Trigonal Li3LuAs2 from first principles

Li3LuAs2 was derived from Li3YAs2 (P-3m1; itself a constructed crystal) by replacing Y by Lu.

Structure relaxed by r2SCAN in the program VASP. Also run on that structure: the hybrid HSE06 (VASP). Relaxed separately: PBEsol (VASP) and the machine-learned potential PET-MAD-S 1.6.

Computing times, on virtual CPUs of a shared Intel Xeon server
Method | k-points | One run
r2SCAN (VASP) | 10×10×5 | not given
r2SCAN (GPAW) | 10×10×5 | 2.4 min on 6 CPUs
PBEsol (VASP) | 10×10×5 | not given
r2SCAN+rVV10 (VASP) | 10×10×5 | not given
HSE06 (VASP) | 10×10×6 | not given
PET-MAD-S 1.6 | n/a | under 1 s on 1 CPU
One run is the wall time to compute the 6-atom cell from scratch, at fixed geometry with those k-points, plus any analysis of its bands, orbitals and charges, which differs between methods. HSE06 (VASP) takes its exact exchange from every second k-point along each axis.

Band gap (eV): r2SCAN gives 0.46, HSE06 gives 0.70, PBEsol gives 0.00
Formation energy (eV/atom): r2SCAN gives −1.136, PBEsol gives −0.970, PET-MAD-S 1.6 gives −1.115
Volume per atom (Å³): r2SCAN gives 16.78, PBEsol gives 16.43, PET-MAD-S 1.6 gives 16.69
Bulk modulus (GPa): PBEsol gives 59, PET-MAD-S 1.6 gives 58
Harmonic-mean electron mass (m_e): r2SCAN gives 0.327
Harmonic-mean hole mass (m_e): r2SCAN gives 0.27
Shear modulus (GPa): PBEsol gives 51, PET-MAD-S 1.6 gives 46
Debye temperature from elasticity (K): PBEsol gives 380, PET-MAD-S 1.6 gives 366
Highest TO phonon at Γ (cm⁻¹): PBEsol gives 464, PET-MAD-S 1.6 gives 448

In r2SCAN the gap is indirect; the valence edge is mainly As p; the conduction edge is mainly Lu d. VdW-DF2 in the program VASP disagrees on the volume per atom, giving 18.07 Å³.

At 0 K, PBEsol finds no imaginary vibration at the zone centre.

The crystal is trigonal (P-3m1). Its primitive cell in fractional coordinates:
a, b, c = 4.175, 4.175, 6.671 Å; α, β, γ = 90°, 90°, 120°
Li 0 0 0
Li 0.3333 0.6667 0.1487
Li 0.6667 0.3333 0.8513
As 0.3333 0.6667 0.7475
As 0.6667 0.3333 0.2525
Lu 0 0 0.5